Relaxed point defects in AgZn2AlTe4 (I-42m)

Each is one defect in a periodic cell, named by the atoms that it adds and removes. Nearby atoms may have rearranged, and its site needn't be the most stable one. Unless it was free, the lattice is the bulk crystal's, which may come from another functional.

Ag in place of one Al atom (Ag7Al5Te24Zn12, charge -2), relaxed in r2SCAN+rVV10:
48
Lattice="3.1 -9.3 -6.0692 3.1 9.3 -6.0692 9.3 -3.1 6.0692" pbc="T T T"
Zn 6.101 -3.09 -9.13
Te 4.659 -1.535 -7.702
Te 10.885 -1.48 -7.667
Te 7.752 1.551 -7.697
Te 7.649 -4.641 -7.616
Te 4.735 4.687 -7.636
Al 6.187 -6.146 -6.071
Ag 9.286 -3.062 -6.066
Ag 6.216 -0.005 -6.073
Al 12.37 -0.02 -6.07
Ag 9.292 3.076 -6.065
Al 6.206 6.193 -6.067
Ag 15.459 -3.122 -6.018
Ag 3.159 3.097 -6.041
Te 7.723 -7.676 -4.589
Te 10.883 -4.721 -4.572
Te 4.726 -4.63 -4.534
Te 13.866 -1.469 -4.499
Te 10.899 1.465 -4.489
Te 7.668 4.678 -4.499
Te 4.717 7.671 -4.512
Te 7.757 -1.539 -4.428
Te 4.665 1.525 -4.43
Zn 6.178 -9.211 -3.07
Zn 3.193 -6.202 -3.063
Zn 9.292 -6.194 -3.057
Zn 12.411 -3.182 -3.055
Zn 6.294 -3.094 -3.011
Zn 9.322 -0.112 -2.998
Zn 3.107 0.087 -2.998
Zn 6.094 3.095 -3.003
Zn 12.411 3.076 -3.029
Zn 9.279 6.18 -3.041
Te 10.753 -7.826 -1.56
Te 4.588 -1.626 -1.556
Te 7.826 1.606 -1.604
Te 7.847 -4.628 -1.5
Te 10.873 -1.644 -1.512
Te 1.552 1.622 -1.491
Te 10.785 4.575 -1.546
Ag 12.373 -6.18 -0.065
Ag 6.239 -0.017 -0.053
Al 9.356 -3.119 0.012
Al 9.275 3.067 -0.009
Te 7.815 -1.634 1.546
Te 10.762 1.561 1.512
Te 10.819 -4.594 1.601
Zn 9.283 -0.008 3.041

Ag in place of one Al atom (Ag7Al5Te24Zn12, charge -1, atomic moments summing to 0.7 μB), loosely relaxed in r2SCAN+rVV10:
48
Lattice="3.1 -9.3 -6.0692 3.1 9.3 -6.0692 9.3 -3.1 6.0692" pbc="T T T"
Zn 6.118 -3.079 -9.141
Te 4.635 -1.55 -7.704
Te 10.876 -1.483 -7.661
Te 7.764 1.554 -7.696
Te 7.652 -4.644 -7.624
Te 4.73 4.67 -7.63
Al 6.191 -6.156 -6.074
Ag 9.255 -3.039 -6.053
Ag 6.202 -0.004 -6.101
Al 12.377 -0.017 -6.086
Ag 9.305 3.087 -6.071
Al 6.195 6.182 -6.061
Ag 15.465 -3.113 -6.023
Ag 3.177 3.067 -6.023
Te 7.723 -7.681 -4.59
Te 10.873 -4.711 -4.578
Te 4.725 -4.641 -4.534
Te 13.868 -1.468 -4.506
Te 10.913 1.48 -4.505
Te 7.677 4.677 -4.504
Te 4.715 7.677 -4.517
Te 7.722 -1.496 -4.4
Te 4.688 1.48 -4.391
Zn 6.183 -9.219 -3.083
Zn 3.183 -6.207 -3.067
Zn 9.29 -6.202 -3.063
Zn 12.408 -3.168 -3.073
Zn 6.259 -3.101 -2.997
Zn 9.35 -0.058 -3
Zn 3.08 0.041 -2.967
Zn 6.134 3.106 -2.997
Zn 12.413 3.075 -3.025
Zn 9.279 6.18 -3.04
Te 10.762 -7.818 -1.567
Te 7.824 1.599 -1.587
Te 10.796 4.585 -1.552
Te 7.847 -4.619 -1.521
Te 4.586 -1.631 -1.538
Te 10.869 -1.64 -1.519
Te 1.554 1.625 -1.503
Ag 12.37 -6.191 -0.044
Al 9.345 -3.116 0.012
Ag 6.237 -0.023 -0.039
Al 9.288 3.08 -0.027
Te 7.813 -1.634 1.549
Te 10.776 1.562 1.512
Te 10.813 -4.602 1.594
Zn 9.28 -0.007 3.035

Zn in place of one Te atom (Ag6Al6Te23Zn13, charge +2), loosely relaxed in r2SCAN+rVV10:
48
Lattice="3.1 -9.3 -6.0692 3.1 9.3 -6.0692 9.3 -3.1 6.0692" pbc="T T T"
Zn 6.207 -3.143 -9.113
Te 4.774 -1.428 -7.694
Te 7.69 -4.729 -7.643
Te 10.909 -1.582 -7.618
Te 4.638 4.669 -7.62
Zn 7.654 1.841 -6.703
Al 6.179 -6.229 -6.139
Ag 9.261 -3.155 -6.069
Ag 3.171 -3.052 -6.115
Al 6.121 -0.051 -5.958
Te 4.784 -4.67 -4.55
Te 13.887 -1.523 -4.56
Te 4.701 7.678 -4.555
Te 7.718 -7.606 -4.525
Te 10.938 -4.694 -4.54
Te 7.703 -1.516 -4.518
Te 10.901 1.392 -4.537
Te 4.639 1.471 -4.465
Te 7.611 4.662 -4.532
Zn 6.624 -9.625 -3.436
Zn 2.797 -5.808 -3.442
Zn 9.333 6.135 -3.052
Zn 9.385 -6.185 -3.036
Zn 6.191 -3.057 -3.002
Zn 12.359 -3.074 -3.03
Zn 3.036 -0.048 -3.011
Zn 9.26 -0.028 -3.005
Zn 6.174 3.027 -2.996
Te 10.836 -7.788 -1.566
Te 7.828 -4.591 -1.625
Te 10.769 -1.618 -1.55
Te 1.572 1.597 -1.587
Te 10.798 4.555 -1.564
Te 4.584 -1.6 -1.545
Te 7.799 1.578 -1.541
Al 9.325 -9.311 -0.083
Al 3.079 -3.117 -0.068
Al 9.296 -3.118 0.002
Ag 12.356 -0.061 0.018
Ag 6.182 -0.002 0.03
Al 9.305 3.076 -0.004
Ag 6.464 -5.966 0.227
Te 10.79 -4.634 1.525
Te 7.792 -1.638 1.541
Te 10.796 1.595 1.547
Zn 9.269 -6.202 2.989
Zn 9.284 -0.009 2.995
Ag 9.3 -3.115 6.015

Zn in place of one Te atom (Ag6Al6Te23Zn13, charge -2, atomic moments summing to 1 μB), loosely relaxed in r2SCAN+rVV10:
48
Lattice="3.1 -9.3 -6.0692 3.1 9.3 -6.0692 9.3 -3.1 6.0692" pbc="T T T"
Zn 6.187 -2.995 -9.116
Te 7.715 -4.65 -7.677
Te 10.828 -1.409 -7.745
Te 4.783 4.616 -7.7
Te 4.702 -1.481 -7.56
Zn 7.619 1.446 -7.489
Ag 9.233 2.962 -6.223
Al 6.246 -6.136 -6.114
Ag 9.316 -3.02 -6.093
Al 12.366 -0.089 -6.099
Ag 3.161 3.118 -6.056
Ag 15.453 -3.153 -6.018
Al 6.288 0.142 -6.046
Al 6.11 6.15 -6.046
Te 7.771 -7.646 -4.634
Te 4.748 -4.651 -4.582
Te 10.877 1.455 -4.562
Te 7.694 4.625 -4.583
Te 10.943 -4.652 -4.535
Te 7.654 -1.53 -4.463
Te 13.933 -1.433 -4.491
Te 4.772 7.746 -4.474
Te 4.621 1.433 -4.422
Zn 9.32 -6.177 -3.094
Zn 9.303 -0.054 -3.063
Zn 6.165 3.076 -3.067
Zn 6.048 -8.835 -2.96
Zn 3.474 -6.358 -2.986
Zn 6.217 -3.134 -3.002
Zn 12.493 -3.083 -3.024
Zn 3.039 -0.024 -2.951
Zn 12.383 2.993 -3.015
Zn 9.203 6.173 -3.034
Te 10.75 -7.837 -1.578
Te 7.828 1.6 -1.582
Te 10.78 4.574 -1.578
Te 7.832 -4.643 -1.534
Te 4.555 -1.67 -1.52
Te 10.828 -1.606 -1.539
Te 1.566 1.621 -1.493
Ag 6.242 -0.066 -0.058
Ag 12.335 -6.206 -0.042
Al 9.326 -3.121 -0.009
Al 9.296 3.101 -0.005
Te 10.759 -4.628 1.592
Te 7.812 -1.656 1.559
Te 10.8 1.622 1.554
Zn 9.297 -0.007 3.031

Zn in place of one Te atom (Ag6Al6Te23Zn13, charge -4), loosely relaxed in r2SCAN+rVV10:
48
Lattice="3.1 -9.3 -6.0692 3.1 9.3 -6.0692 9.3 -3.1 6.0692" pbc="T T T"
Zn 6.031 -3.058 -9.095
Zn 8.487 -0.244 -8.444
Zn 5.964 2.326 -8.432
Te 7.679 -4.635 -7.655
Te 10.884 -1.481 -7.719
Te 4.716 4.68 -7.669
Te 4.813 -1.385 -7.559
Al 7.195 0.992 -6.711
Ag 9.036 2.77 -6.168
Ag 3.209 -3.06 -6.13
Ag 15.483 -3.117 -6.059
Al 12.323 -0.059 -6.071
Al 6.182 6.15 -6.084
Al 6.248 -6.084 -6.02
Ag 9.269 -2.996 -6.027
Ag 3.187 3.079 -5.986
Te 4.795 1.381 -4.577
Te 7.621 -7.697 -4.494
Te 10.855 -4.732 -4.534
Te 13.812 -1.533 -4.536
Te 7.613 -1.406 -4.549
Te 10.896 1.474 -4.485
Te 7.692 4.654 -4.526
Te 4.664 7.6 -4.545
Te 4.726 -4.71 -4.44
Zn 6.353 -3.106 -3.068
Zn 9.282 -0.149 -3.062
Zn 6.048 3.063 -3.087
Zn 9.232 -6.223 -3.048
Zn 12.45 -3.256 -3.018
Zn 3.162 0.133 -3.021
Zn 12.414 3.072 -3.027
Zn 9.255 6.173 -3.047
Zn 5.353 -7.043 -2.546
Te 4.586 -1.647 -1.556
Te 7.788 1.587 -1.597
Te 10.753 -7.799 -1.496
Te 10.86 -1.631 -1.531
Te 1.607 1.658 -1.48
Te 10.756 4.56 -1.549
Te 7.811 -4.668 -1.414
Al 9.364 -3.122 0.006
Ag 6.161 0.012 0.002
Al 9.232 3.058 -0.006
Te 10.719 1.555 1.54
Te 10.835 -4.587 1.602
Te 7.818 -1.63 1.553
Zn 9.252 -0.01 3.101

Zn in place of one Te atom (Ag6Al6Te23Zn13, charge -3, atomic moments summing to 0.5 μB), loosely relaxed in r2SCAN+rVV10:
48
Lattice="3.1 -9.3 -6.0692 3.1 9.3 -6.0692 9.3 -3.1 6.0692" pbc="T T T"
Zn 6.04 -3.068 -9.097
Zn 8.556 -0.326 -8.414
Zn 5.824 2.365 -8.378
Te 10.914 -1.508 -7.691
Te 4.693 4.735 -7.678
Te 7.679 -4.655 -7.638
Te 4.828 -1.409 -7.533
Al 7.163 0.965 -6.783
Ag 9.044 2.822 -6.217
Ag 3.225 -3.096 -6.092
Al 6.198 6.169 -6.09
Al 6.247 -6.129 -6.024
Ag 9.282 -3.024 -6.023
Al 12.331 -0.057 -6.043
Ag 3.177 3.097 -6.015
Te 7.635 -1.355 -4.622
Te 4.855 1.436 -4.644
Te 10.839 -4.758 -4.51
Te 13.814 -1.562 -4.522
Te 10.864 1.495 -4.507
Te 7.696 4.657 -4.533
Te 4.677 7.607 -4.534
Te 7.549 -7.721 -4.399
Te 4.723 -4.796 -4.384
Zn 6.33 -3.066 -3.125
Zn 9.264 -0.123 -3.056
Zn 3.216 0.113 -3.097
Zn 6.077 3.073 -3.074
Zn 9.281 6.162 -3.058
Zn 9.229 -6.24 -3.004
Zn 12.442 -3.288 -2.994
Zn 5.309 -7.032 -2.523
Te 4.605 -1.625 -1.575
Te 10.855 -1.625 -1.553
Te 7.762 1.579 -1.565
Te 10.772 -7.819 -1.472
Te 1.652 1.626 -1.524
Te 10.758 4.569 -1.532
Te 7.795 -4.611 -1.45
Al 9.358 -3.095 0
Ag 0.017 -0.003 -0.001
Al 9.232 3.056 0.004
Ag 6.121 0.024 0.056
Te 10.727 1.553 1.542
Te 10.84 -4.578 1.574
Te 7.819 -1.619 1.559
Zn 9.285 -6.191 3.01
Zn 9.271 -0.016 3.104

Al in place of one Te atom (Ag6Al7Te23Zn12, charge +3), relaxed in r2SCAN+rVV10:
48
Lattice="3.1 -9.3 -6.0692 3.1 9.3 -6.0692 9.3 -3.1 6.0692" pbc="T T T"
Zn 6.24 -3.183 -9.102
Te 4.772 -1.457 -7.694
Te 7.73 -4.736 -7.629
Te 10.919 -1.598 -7.576
Te 4.62 4.669 -7.601
Al 6.184 -6.224 -6.177
Ag 3.134 -3.007 -6.093
Al 12.379 -0.011 -6.076
Al 6.179 6.14 -6.094
Ag 9.27 -3.166 -6.04
Al 5.848 -0.318 -5.687
Te 10.819 1.446 -4.557
Te 7.669 4.613 -4.575
Te 4.674 7.653 -4.554
Te 4.804 -4.687 -4.495
Te 10.944 -4.68 -4.503
Te 7.748 -1.501 -4.48
Te 13.865 -1.537 -4.522
Te 7.666 -7.571 -4.419
Te 4.629 1.525 -4.447
Zn 6.583 -9.709 -3.381
Zn 2.79 -5.889 -3.342
Zn 12.312 3.059 -3.057
Zn 12.335 -3.052 -2.977
Zn 3.022 -0.022 -2.989
Zn 6.243 3.056 -3
Zn 9.286 6.073 -3.039
Zn 9.462 -6.131 -2.931
Zn 6.241 -2.997 -2.923
Zn 9.261 0.051 -2.94
Al 5.549 -6.827 -2.463
Te 10.832 -7.817 -1.484
Te 7.83 -4.58 -1.543
Te 4.55 -1.592 -1.503
Te 10.718 -1.624 -1.515
Te 1.54 1.574 -1.532
Te 7.751 1.587 -1.455
Te 10.776 4.536 -1.538
Ag 6.177 -6.245 -0.086
Ag 12.315 -0.037 0.012
Al 9.305 3.076 0.043
Ag 12.348 6.16 -0.012
Al 9.288 -3.085 0.117
Ag 6.166 -0.043 0.074
Te 10.773 -4.642 1.596
Te 7.756 -1.629 1.634
Te 10.787 1.587 1.591
Zn 9.283 -0.006 3.046

Al in place of one Te atom (Ag6Al7Te23Zn12, charge -3), relaxed in r2SCAN+rVV10:
48
Lattice="3.1 -9.3 -6.0692 3.1 9.3 -6.0692 9.3 -3.1 6.0692" pbc="T T T"
Zn 6.175 -3.038 -9.133
Zn 9.023 0.147 -8.883
Zn 6.352 2.86 -8.9
Te 7.687 -4.688 -7.662
Te 10.889 -1.492 -7.708
Te 4.725 4.697 -7.675
Te 4.709 -1.483 -7.608
Al 7.875 1.694 -7.506
Al 6.405 0.183 -6.244
Al 6.215 -6.152 -6.054
Ag 9.301 -3.058 -6.085
Al 12.333 -0.059 -6.091
Al 6.155 6.15 -6.064
Ag 15.47 -3.116 -6.044
Ag 3.176 3.121 -6.041
Te 7.669 -7.717 -4.561
Te 4.687 -4.7 -4.537
Te 10.902 -4.712 -4.527
Te 7.646 -1.521 -4.503
Te 13.885 -1.445 -4.537
Te 4.694 1.416 -4.505
Te 10.926 1.503 -4.508
Te 7.705 4.693 -4.508
Te 4.731 7.687 -4.531
Zn 9.242 -6.229 -3.09
Zn 12.475 -3.113 -3.073
Zn 9.305 -0.052 -3.102
Zn 6.152 3.074 -3.087
Zn 6.214 -3.157 -3.046
Zn 3.09 0.008 -3.005
Zn 12.406 3.066 -3.001
Zn 9.271 6.187 -3.019
Te 10.737 -7.824 -1.564
Te 10.861 -1.577 -1.573
Te 7.819 1.589 -1.601
Te 10.777 4.574 -1.551
Te 7.852 -4.602 -1.522
Te 4.578 -1.655 -1.543
Te 1.587 1.625 -1.527
Ag 6.2 -6.217 -0.017
Ag 12.382 -6.208 -0.046
Al 9.364 -3.085 -0.044
Ag 6.199 -0.008 -0.032
Al 9.274 3.082 -0.013
Te 7.821 -1.638 1.528
Te 10.773 1.596 1.545
Te 10.786 -4.599 1.564
Zn 9.27 -0.006 3.04

Al in place of one Ag atom (Ag5Al7Te24Zn12, charge +2), loosely relaxed in r2SCAN+rVV10:
48
Lattice="3.1 -9.3 -6.0692 3.1 9.3 -6.0692 9.3 -3.1 6.0692" pbc="T T T"
Zn 6.113 -3.124 -9.073
Te 7.633 -4.74 -7.639
Te 4.704 -1.493 -7.602
Te 10.854 -1.505 -7.644
Te 7.688 1.502 -7.572
Te 4.721 4.663 -7.628
Ag 9.247 -3.126 -6.097
Ag 3.111 3.074 -6.07
Al 6.185 -6.191 -6.004
Al 6.185 -0.003 -6.028
Ag 9.305 3.111 -6.023
Te 13.943 -1.562 -4.577
Te 4.639 7.745 -4.57
Te 7.712 -7.698 -4.531
Te 4.702 -4.678 -4.507
Te 10.88 -4.699 -4.527
Te 7.698 -1.5 -4.517
Te 4.688 1.492 -4.478
Te 10.947 1.469 -4.5
Te 7.665 4.737 -4.483
Zn 3.116 -0.077 -3.06
Zn 6.2 -9.211 -3.015
Zn 3.179 -6.198 -3.022
Zn 9.274 -6.184 -3.03
Zn 12.373 -3.174 -3.007
Zn 6.227 -3.097 -3.026
Zn 9.307 -0.027 -3.045
Zn 6.189 3.093 -3.017
Te 10.789 -7.792 -1.569
Te 10.824 -1.608 -1.574
Te 7.875 1.653 -1.586
Te 7.794 -4.607 -1.54
Te 4.63 -1.587 -1.545
Te 1.54 1.538 -1.508
Te 10.854 4.64 -1.506
Al 9.278 -9.291 -0.073
Al 3.13 -3.106 -0.061
Ag 12.396 -6.209 -0.013
Al 9.321 -3.109 -0.036
Ag 6.254 0.055 -0.041
Al 12.395 6.194 -0.009
Al 9.295 3.085 0.075
Te 10.797 -4.599 1.533
Te 7.815 -1.609 1.504
Te 10.796 1.558 1.564
Zn 9.385 -6.232 3.005
Zn 6.186 -3.022 2.993
Zn 9.217 0.001 3.007

Al in place of one Ag atom (Ag5Al7Te24Zn12, charge +1, atomic moments summing to 0.4 μB), loosely relaxed in r2SCAN+rVV10:
48
Lattice="3.1 -9.3 -6.0692 3.1 9.3 -6.0692 9.3 -3.1 6.0692" pbc="T T T"
Al 6.261 0.06 -11.861
Zn 6.173 -3.129 -9.089
Zn 9.279 -0.015 -9.138
Te 4.713 -1.471 -7.659
Te 7.661 1.467 -7.675
Te 7.64 -4.763 -7.631
Te 10.862 -1.496 -7.642
Te 4.722 4.671 -7.636
Ag 9.258 -3.124 -6.104
Al 6.194 0.003 -6.062
Al 12.252 0.115 -6.097
Ag 3.118 3.085 -6.06
Al 6.164 -6.235 -6.039
Te 13.742 -1.394 -4.59
Te 4.8 7.534 -4.579
Te 7.686 -7.721 -4.531
Te 4.691 -4.709 -4.53
Te 10.888 -4.696 -4.529
Te 7.704 -1.488 -4.528
Te 4.704 1.483 -4.48
Te 10.847 1.592 -4.463
Te 7.793 4.645 -4.462
Zn 3.082 -6.217 -3.077
Zn 9.281 -6.198 -3.054
Zn 6.218 -3.101 -3.062
Zn 12.363 -3.108 -3.045
Zn 3.103 -0.066 -3.049
Zn 9.29 -0.002 -3.027
Zn 6.215 3.088 -3.016
Te 10.756 -7.792 -1.559
Te 7.808 -4.594 -1.58
Te 4.622 -1.629 -1.559
Te 10.808 -1.597 -1.557
Te 1.512 1.505 -1.509
Te 7.877 1.66 -1.534
Te 10.933 4.734 -1.411
Ag 6.185 -6.22 -0.082
Ag 12.417 -6.205 -0.052
Al 3.227 -3.233 -0.026
Al 9.308 -3.107 -0.028
Ag 6.223 0.028 -0.049
Al 9.343 3.131 0.061
Te 10.807 -4.604 1.518
Te 7.812 -1.6 1.512
Te 10.795 1.569 1.579
Zn 9.352 -6.161 3.046
Zn 6.235 -3.04 3.033
Zn 9.229 0 3.031

Zn in place of one Ag atom (Ag11Al12Te48Zn25, charge +1), relaxed in r2SCAN+rVV10:
96
Lattice="-9.3 -9.3 -6.0692 9.3 -9.3 -6.0692 6.2 -6.2 12.1385" pbc="T T T"
Zn 0.037 -15.503 -9.093
Te 1.507 -17.097 -7.598
Te -1.492 -13.916 -7.632
Te 4.745 -13.844 -7.622
Ag 3.091 -21.685 -6.077
Al -0.003 -18.589 -6.05
Ag 3.131 -15.464 -6.07
Al 0.003 -12.412 -6.076
Ag 3.09 -9.297 -6.064
Zn 9.297 -9.299 -6.063
Al 6.214 -12.386 -6.022
Te -7.741 -10.85 -4.563
Te 7.744 -7.745 -4.56
Te 4.702 -17.103 -4.513
Te 1.489 -13.9 -4.518
Te 7.691 -13.912 -4.506
Te -1.501 -10.918 -4.532
Te 4.692 -10.903 -4.508
Te -4.689 -7.684 -4.505
Te 1.476 -7.697 -4.515
Zn 3.082 -18.587 -3.041
Zn -0.012 -15.5 -3.035
Zn 6.186 -15.512 -3.007
Zn -3.113 -12.395 -3.049
Zn 3.083 -12.411 -3.025
Zn 9.266 -12.402 -3.032
Zn -6.193 -9.263 -3.026
Zn -0.018 -9.31 -3.039
Zn 6.194 -9.332 -3.019
Zn -3.081 -6.183 -3.014
Zn 3.095 -6.226 -3.045
Te 4.6 -20.192 -1.559
Te -1.621 -14 -1.564
Te -4.61 -10.792 -1.568
Te 1.601 -10.79 -1.556
Te 4.606 -7.808 -1.558
Te 1.606 -4.607 -1.561
Te 1.597 -16.989 -1.548
Te 7.821 -16.988 -1.542
Te 4.579 -14.008 -1.539
Te 7.81 -10.792 -1.536
Te -1.613 -7.819 -1.544
Al 3.112 -21.71 -0.044
Ag 6.2 -18.585 0.004
Al 3.08 -15.501 0.011
Al 9.311 -15.484 0.003
Ag -0.007 -12.399 -0.008
Ag 6.194 -12.406 0.009
Al -3.12 -9.305 0.003
Al 3.105 -9.31 -0.007
Ag 0.002 -6.211 0
Ag 6.182 -6.183 0.011
Al 3.091 -3.09 -0.042
Te 1.606 -7.82 1.546
Te 4.551 -4.564 1.549
Te 7.808 -20.187 1.567
Te 4.586 -16.986 1.557
Te 10.82 -16.979 1.557
Te 1.577 -14.007 1.569
Te 7.801 -14.013 1.553
Te -1.623 -10.811 1.556
Te 4.583 -10.803 1.556
Te 10.785 -10.794 1.559
Te 7.788 -7.801 1.555
Zn 3.116 -18.62 3.018
Zn 9.312 -18.567 3.044
Zn -0.006 -15.534 3.033
Zn 6.188 -15.494 3.041
Zn 12.407 -15.464 3.034
Zn -3.133 -12.405 3.022
Zn 3.085 -12.405 3.037
Zn 9.275 -12.398 3.025
Zn -0.02 -9.3 3.025
Zn 6.184 -9.308 3.029
Zn 3.08 -6.204 3.024
Te 1.509 -17.111 4.507
Te 7.687 -17.103 4.517
Te 4.704 -13.876 4.522
Te 10.894 -13.895 4.512
Te 1.446 -10.935 4.512
Te 7.689 -10.901 4.519
Te 4.688 -7.699 4.506
Te 1.493 -4.688 4.499
Te -1.548 -13.945 4.572
Al 6.194 -6.208 6.045
Ag 3.105 -15.493 6.065
Al -0.01 -12.403 6.113
Al 6.199 -12.386 6.075
Ag 3.08 -9.317 6.051
Ag 9.323 -9.323 6.072
Te 10.935 -10.953 7.62
Te 4.704 -10.883 7.632
Te 7.699 -7.698 7.601
Te 4.704 -4.708 7.602
Zn 6.239 -9.303 9.091
Te 4.653 -7.756 10.636

Al in place of one Zn atom (Ag12Al13Te48Zn23, charge +1), relaxed in r2SCAN+rVV10:
96
Lattice="-9.3 -9.3 -6.0692 9.3 -9.3 -6.0692 6.2 -6.2 12.1385" pbc="T T T"
Al -0.001 -15.507 -9.103
Te 1.487 -17.111 -7.625
Te -1.481 -13.89 -7.629
Te 4.712 -13.892 -7.628
Ag 3.105 -15.481 -6.074
Al 6.209 -12.404 -6.061
Ag -9.279 -9.304 -6.067
Al 0.042 -12.387 -6.04
Te 1.494 -20.091 -4.525
Te 4.698 -17.113 -4.534
Te 1.502 -13.903 -4.501
Te 7.689 -13.906 -4.51
Te -1.501 -10.921 -4.522
Te 4.714 -10.899 -4.521
Te -4.697 -7.689 -4.516
Te 1.483 -7.699 -4.514
Te 7.689 -7.689 -4.512
Zn -6.174 -9.322 -3.08
Zn 3.089 -18.592 -3.045
Zn -0.013 -15.496 -3.017
Zn 6.186 -15.511 -3.033
Zn -3.116 -12.406 -3.035
Zn 3.106 -12.388 -3.023
Zn 9.296 -12.42 -3.034
Zn -0.011 -9.303 -3.033
Zn 6.185 -9.335 -2.989
Zn -3.09 -6.193 -3.034
Zn 3.079 -6.208 -3.035
Te 4.599 -20.197 -1.563
Te 1.605 -16.992 -1.555
Te -4.603 -10.788 -1.556
Te 1.602 -10.789 -1.554
Te -1.609 -7.804 -1.555
Te 4.587 -7.808 -1.558
Te 1.602 -4.594 -1.558
Te 7.804 -17.003 -1.549
Te -1.618 -14.001 -1.548
Te 4.593 -14.006 -1.55
Te 7.814 -10.807 -1.548
Al 3.088 -21.66 -0.026
Ag 6.185 -18.594 0.002
Al 3.094 -15.496 -0.001
Al 9.297 -15.501 -0.003
Ag -0.005 -12.396 -0.003
Ag 6.196 -12.408 0.014
Al -3.096 -9.3 -0.008
Al 3.092 -9.304 0.009
Al 9.261 -9.315 0.028
Ag 0.002 -6.201 -0.002
Ag 6.198 -6.215 -0.007
Al 3.099 -3.113 -0.008
Te 10.789 -16.998 1.549
Te -1.615 -10.795 1.55
Te 4.596 -4.598 1.543
Te 7.808 -20.22 1.557
Te 4.593 -16.993 1.563
Te 1.594 -14.01 1.553
Te 7.811 -14.012 1.558
Te 4.582 -10.8 1.56
Te 1.602 -7.806 1.556
Te 7.798 -7.801 1.564
Te 1.606 -1.621 1.557
Zn 3.064 -18.586 2.996
Zn -0.014 -15.513 3.021
Zn 6.191 -15.488 3.039
Zn 12.397 -15.501 3.033
Zn -3.114 -12.401 3.016
Zn 3.078 -12.403 3.04
Zn 9.292 -12.397 3.037
Zn -0.012 -9.301 3.026
Zn 6.181 -9.307 3.04
Zn 3.094 -6.202 3.032
Zn 9.32 -18.573 3.065
Te 1.493 -17.111 4.517
Te 7.693 -17.1 4.516
Te -1.507 -13.896 4.501
Te 4.7 -13.886 4.516
Te 10.917 -13.891 4.52
Te 1.474 -10.897 4.528
Te 7.687 -10.908 4.515
Te 4.697 -7.693 4.515
Te 1.495 -4.712 4.517
Al 0.014 -12.442 6.041
Ag 3.107 -15.508 6.06
Ag 9.306 -15.488 6.075
Al 6.197 -12.399 6.072
Ag 3.099 -9.303 6.071
Ag 9.294 -9.297 6.059
Al 6.193 -6.204 6.067
Ag 3.1 -3.1 6.063
Te 4.709 -10.901 7.625
Te 10.894 -10.917 7.621
Te 7.683 -7.701 7.618
Te 4.698 -4.711 7.618
Zn 6.19 -9.294 9.111
Te 4.589 -7.795 10.6

One Ag vacancy (Ag11Al12Te48Zn24, charge -1), relaxed in r2SCAN+rVV10:
95
Lattice="-9.3 -9.3 -6.0692 9.3 -9.3 -6.0692 6.2 -6.2 12.1385" pbc="T T T"
Te -1.476 -17.118 -10.746
Zn -0.056 -15.563 -9.171
Te 1.496 -17.103 -7.633
Te -1.488 -13.911 -7.647
Te 4.72 -13.877 -7.621
Al 0.008 -18.604 -6.087
Ag -3.1 -15.497 -6.069
Ag 3.112 -15.51 -6.08
Al -0.001 -12.421 -6.084
Al 6.244 -12.364 -6.106
Ag 3.114 -9.304 -6.063
Te -7.812 -10.786 -4.677
Te -1.487 -17.11 -4.519
Te 4.713 -17.112 -4.503
Te 1.498 -13.901 -4.517
Te 7.694 -13.885 -4.514
Te -1.498 -10.927 -4.528
Te 4.726 -10.913 -4.514
Te -4.725 -7.699 -4.514
Te 1.496 -7.693 -4.507
Zn 9.357 -12.339 -3.109
Zn -6.269 -9.357 -3.096
Zn 6.268 -9.242 -3.107
Zn 3.109 -18.616 -3.016
Zn -0.002 -15.501 -3.027
Zn 6.21 -15.487 -3.028
Zn -3.115 -12.41 -3.034
Zn 3.107 -12.392 -3.043
Zn -0.016 -9.307 -3.041
Zn -3.124 -6.209 -3.044
Zn 3.104 -6.185 -3.019
Te -4.615 -10.796 -1.57
Te 1.608 -10.792 -1.553
Te 7.816 -10.792 -1.571
Te 4.617 -7.816 -1.575
Te 1.607 -4.58 -1.551
Te 4.595 -20.222 -1.547
Te 1.613 -16.99 -1.545
Te 7.819 -16.989 -1.545
Te -1.614 -14.012 -1.545
Te 4.581 -14.01 -1.541
Te -1.62 -7.817 -1.548
Al 3.149 -21.744 0.041
Ag 0.009 -18.596 0.02
Ag 6.204 -18.608 0.001
Al 3.089 -15.495 0.026
Al 9.326 -15.494 0.003
Ag 0.002 -12.4 0.005
Ag 6.218 -12.393 -0.014
Al -3.115 -9.322 0.001
Al 3.121 -9.3 -0.013
Ag 0.001 -6.201 -0.004
Al 3.059 -3.061 0.034
Te 1.618 -7.816 1.549
Te 4.577 -4.587 1.546
Te 1.628 -20.225 1.551
Te 7.808 -20.227 1.553
Te 4.601 -16.989 1.563
Te 10.806 -16.987 1.575
Te 1.581 -14.016 1.584
Te 7.819 -14.002 1.554
Te -1.627 -10.817 1.568
Te 4.6 -10.797 1.555
Te 10.793 -10.792 1.555
Zn 3.088 -18.594 3.044
Zn 9.289 -18.616 3.022
Zn 6.206 -15.484 3.045
Zn 3.086 -12.394 3.038
Zn -0.01 -9.309 3.024
Zn 6.203 -9.294 3.043
Zn 3.099 -6.195 3.042
Zn 12.453 -15.559 3.109
Zn -0.078 -15.447 3.118
Zn -3.051 -12.467 3.108
Zn 9.316 -12.404 3.055
Te 1.477 -17.109 4.517
Te 7.695 -17.109 4.519
Te 4.709 -13.876 4.529
Te 10.925 -13.892 4.525
Te 1.474 -10.916 4.521
Te 7.698 -10.905 4.526
Te 4.705 -7.695 4.526
Te 1.491 -4.688 4.498
Te -1.622 -14.013 4.685
Al -0.04 -12.446 6.036
Ag 3.089 -15.498 6.067
Al 6.2 -12.385 6.093
Ag 3.092 -9.311 6.078
Al 6.2 -6.207 6.094
Ag 3.112 -3.116 6.082
Te 7.696 -7.698 7.641
Te 4.708 -4.716 7.643
Te 4.707 -10.896 7.653
Zn 6.144 -9.241 9.174
Te 4.712 -7.69 10.743
